Relaxed structures: Ibam SiSe2(110) on R3m InGaZnO4(11-20)

3 cells of SiSe2(110) on 2 of InGaZnO4(11-20), with [001] along [1-100]; the film is strained by +2.5% and −3.8% in the plane and +0.4% along its normal. The learned potential PET-MAD placed the film on the substrate, for up to three pairs of terminations. DFT then relaxed up to 6 Å on each side of the interface, with the rest of the substrate held and the rest of the film rigid, and the same atoms of each slab alone.

The interface (22 Ga, 22 In, 88 O, 48 Se, 24 Si and 22 Zn atoms), relaxed in r2SCAN+rVV10:
226
Lattice="5.7329 0 0 -1.911 17.1474 0 0 0 51.2" pbc="T T F"
O 3.889 4.18 6.886
O 3.836 7.833 6.916
O 0.067 12.754 6.886
O 0.014 16.407 6.916
O 0.313 2.14 6.997
O 1.783 5.733 7.029
O 2.224 10.713 6.997
O 3.694 14.306 7.029
In 1.935 3.436 7.144
In 3.846 12.01 7.144
Ga 3.629 6.018 7.158
Ga -0.193 14.592 7.158
Zn 0.366 0.28 7.255
Zn 2.277 8.854 7.255
O 1.027 8.067 8.525
Zn -0.905 8.566 8.539
O 2.938 16.641 8.525
Zn 1.006 17.14 8.539
O 2.913 2 8.557
In 4.801 3.05 8.558
Ga 0.924 6.088 8.638
O -0.908 10.573 8.557
In 0.979 11.623 8.558
Ga 2.835 14.662 8.638
O 4.77 6.097 8.702
O 0.949 14.671 8.702
O 0.88 4.138 8.87
O 2.791 12.712 8.87
O -0.022 1.939 10.287
In 1.912 2.963 10.314
O 3.788 4.095 10.281
Ga 3.816 6.053 10.318
O 1.916 6.177 10.296
O 3.869 8.072 10.251
Zn 1.932 8.552 10.307
O 1.889 10.513 10.287
In 3.823 11.536 10.314
O -0.034 12.669 10.281
Ga -0.006 14.627 10.318
O 3.827 14.751 10.296
O 0.047 16.645 10.251
Zn -1.89 17.125 10.307
Zn 2.867 0.006 11.943
O 2.867 1.974 11.943
In 4.777 3.033 11.943
O 0.956 4.107 11.943
Ga 0.956 6.055 11.943
O 4.777 6.074 11.943
O 0.956 8.024 11.943
Zn -0.956 8.58 11.943
O -0.956 10.547 11.943
In 0.956 11.607 11.943
O 2.867 12.68 11.943
O 0.955 14.647 11.943
Ga 2.867 14.629 11.943
O 2.867 16.597 11.943
Zn 0 0.006 13.598
O 0 1.974 13.598
In 1.911 3.033 13.598
O 3.822 4.107 13.598
O 1.911 6.074 13.598
Ga 3.822 6.055 13.598
O 3.822 8.024 13.598
Zn 1.911 8.58 13.598
O 1.911 10.547 13.598
In 3.822 11.607 13.598
O 0 12.68 13.598
Ga 0 14.629 13.598
O 3.822 14.647 13.598
O 0 16.597 13.598
Zn 2.867 0.006 15.253
O 2.867 1.974 15.253
In 4.777 3.033 15.253
O 0.956 4.107 15.253
Ga 0.956 6.055 15.253
O 4.777 6.074 15.253
O 0.956 8.024 15.253
Zn -0.956 8.58 15.253
O -0.956 10.547 15.253
In 0.956 11.607 15.253
O 2.867 12.68 15.253
O 0.955 14.647 15.253
Ga 2.867 14.629 15.253
O 2.867 16.597 15.253
Zn 0 0.006 16.908
O 0 1.974 16.908
In 1.911 3.033 16.908
O 3.822 4.107 16.908
O 1.911 6.074 16.908
Ga 3.822 6.055 16.908
O 3.822 8.024 16.908
Zn 1.911 8.58 16.908
O 1.911 10.547 16.908
In 3.822 11.607 16.908
O 0 12.68 16.908
Ga 0 14.629 16.908
O 3.822 14.647 16.908
O 0 16.597 16.908
Zn 2.867 0.006 18.563
O 2.867 1.974 18.563
In 4.777 3.033 18.563
O 0.956 4.107 18.563
Ga 0.956 6.055 18.563
O 4.777 6.074 18.563
O 0.956 8.024 18.563
Zn -0.956 8.58 18.563
O -0.956 10.547 18.563
In 0.956 11.607 18.563
O 2.867 12.68 18.563
O 0.955 14.647 18.563
Ga 2.867 14.629 18.563
O 2.867 16.597 18.563
O -0.019 1.949 20.215
In 1.917 2.972 20.191
O 3.797 4.099 20.23
Ga 3.817 6.052 20.189
O 1.917 6.167 20.208
Zn 1.924 8.562 20.205
O 1.89 10.521 20.225
In 3.826 11.534 20.202
O -0.029 12.661 20.238
Ga -0.002 14.621 20.18
O 3.836 14.736 20.193
Zn -1.885 17.144 20.192
O 3.858 8.072 20.256
O 0.042 16.636 20.253
O 0.882 4.124 21.654
O 2.821 12.698 21.679
O 4.779 6.13 21.802
O 0.981 14.659 21.775
Ga 2.857 14.668 21.832
Zn 2.92 0.016 21.946
O 2.897 2.009 21.948
In 4.805 3.02 21.942
Ga 0.929 6.071 21.856
O 1.015 8.051 21.978
Zn -0.92 8.562 21.969
O -0.907 10.569 21.985
In 0.988 11.614 21.955
O 2.935 16.658 21.955
Zn 0.348 0.232 23.283
Zn 2.226 8.831 23.285
Ga -0.142 14.595 23.31
In 1.937 3.428 23.38
O 1.817 5.713 23.447
Ga 3.66 5.995 23.358
In 3.856 11.976 23.398
O 3.76 14.387 23.401
O 0.298 2.105 23.534
O 2.205 10.684 23.513
O 3.931 4.174 23.582
O 3.804 7.821 23.618
O 0.09 12.767 23.637
O 0.052 16.407 23.573
Se 3.044 1.569 25.404
Se 0.303 7.46 25.47
Se 3.089 13.262 25.907
Se 3.198 5.381 26.727
Se -1.795 16.797 26.678
Se 0.223 10.96 26.897
Si 1.592 1.318 27.125
Si 4.48 1.404 27.154
Si 1.728 7.059 27.189
Si 4.604 7.121 27.198
Se 0.214 3.09 27.54
Si -1.166 12.65 27.536
Si 1.674 12.579 27.552
Se 3.137 8.792 27.651
Se 0.291 14.309 28.058
Se 3.028 0.995 28.866
Se 0.295 6.683 28.924
Se 3.143 12.157 29.243
Se 3.041 4.636 30.63
Se 0.493 10.352 30.63
Se 3.678 16.068 30.63
Se 0.16 2.596 31.891
Se 3.345 8.312 31.891
Se 0.797 14.028 31.891
Si 1.61 4.281 32.364
Si 4.471 4.3 32.368
Si -0.938 9.997 32.364
Si 1.923 10.015 32.368
Si -0.625 15.731 32.368
Si 2.247 15.713 32.364
Se 2.736 0.267 32.847
Se 0.188 5.983 32.847
Se 3.373 11.698 32.847
Se 3.039 3.952 34.104
Se 0.491 9.668 34.104
Se 3.676 15.384 34.104
Se 0.034 2.118 35.751
Se 3.219 7.833 35.751
Se 0.671 13.549 35.751
Se 2.886 0.078 37.012
Se 0.338 5.794 37.012
Se 3.523 11.509 37.012
Si 1.464 1.781 37.488
Si 4.337 1.762 37.485
Si 1.789 7.478 37.485
Si 4.649 7.497 37.488
Si -0.759 13.194 37.485
Si 2.101 13.213 37.488
Se 2.914 3.464 37.967
Se 0.366 9.18 37.967
Se 3.551 14.896 37.967
Se 0.032 1.433 39.224
Se 3.217 7.149 39.224
Se 0.669 12.865 39.224
Se 0.386 5.201 40.843
Se 3.571 10.917 40.843
Se 1.023 16.633 40.843
Se 3.248 3.135 42.162
Se 0.7 8.851 42.162
Se 3.885 14.567 42.162
Si 4.694 4.841 42.577
Si 1.826 4.862 42.568
Si -0.722 10.578 42.568
Si 2.146 10.557 42.577
Si -0.402 16.272 42.577
Si 2.463 16.293 42.568
Se 0.087 0.845 43.016
Se 3.272 6.56 43.016
Se 0.724 12.276 43.016
Se 0.4 4.509 44.302
Se 3.584 10.225 44.302
Se 1.036 15.941 44.302

The strained slab of Ibam SiSe2(110) alone (48 Se and 24 Si atoms), relaxed in r2SCAN+rVV10:
72
Lattice="5.7329 0 0 -1.911 17.1474 0 0 0 32" pbc="T T F"
Se 2.688 1.588 6.635
Se 0.14 7.301 6.636
Se 3.325 13.018 6.634
Se 2.995 5.244 7.909
Se 0.447 10.96 7.908
Se 3.632 16.678 7.909
Si 1.261 1.226 8.364
Si 4.124 1.248 8.36
Si 4.446 6.94 8.365
Si 1.576 6.962 8.361
Si -0.972 12.678 8.359
Si 1.898 12.656 8.363
Se -0.16 2.952 8.785
Se 3.025 8.666 8.786
Se 0.477 14.382 8.784
Se 2.698 0.883 10.097
Se 0.15 6.596 10.098
Se 3.335 12.312 10.096
Se 3.061 4.647 11.699
Se 0.513 10.363 11.699
Se 3.697 16.079 11.699
Se 0.179 2.608 12.96
Se 3.364 8.323 12.96
Se 0.816 14.039 12.96
Si 1.63 4.292 13.434
Si 4.49 4.311 13.437
Si -0.918 10.008 13.434
Si 1.942 10.027 13.437
Si -0.606 15.742 13.437
Si 2.267 15.724 13.434
Se 2.755 0.278 13.916
Se 0.207 5.994 13.916
Se 3.392 11.71 13.916
Se 3.058 3.963 15.173
Se 0.51 9.679 15.173
Se 3.695 15.395 15.173
Se 0.054 2.129 16.82
Se 3.239 7.844 16.82
Se 0.691 13.56 16.82
Se 2.905 0.089 18.081
Se 0.357 5.805 18.081
Se 3.542 11.521 18.081
Si 1.483 1.792 18.557
Si 4.356 1.774 18.554
Si 1.808 7.489 18.554
Si 4.668 7.508 18.557
Si -0.74 13.205 18.554
Si 2.12 13.224 18.557
Se 2.933 3.475 19.036
Se 0.386 9.191 19.036
Se 3.571 14.907 19.036
Se 0.051 1.445 20.293
Se 3.236 7.16 20.293
Se 0.688 12.876 20.293
Se 0.405 5.212 21.912
Se 3.59 10.928 21.912
Se 1.042 16.644 21.912
Se 3.267 3.147 23.231
Se 0.719 8.863 23.231
Se 3.904 14.578 23.231
Si 1.846 4.873 23.637
Si 4.713 4.852 23.646
Si -0.702 10.589 23.637
Si 2.165 10.568 23.646
Si -0.383 16.284 23.646
Si 2.483 16.305 23.637
Se 0.106 0.856 24.085
Se 3.291 6.572 24.085
Se 0.743 12.287 24.085
Se 0.419 4.521 25.371
Se 3.604 10.236 25.371
Se 1.056 15.952 25.371
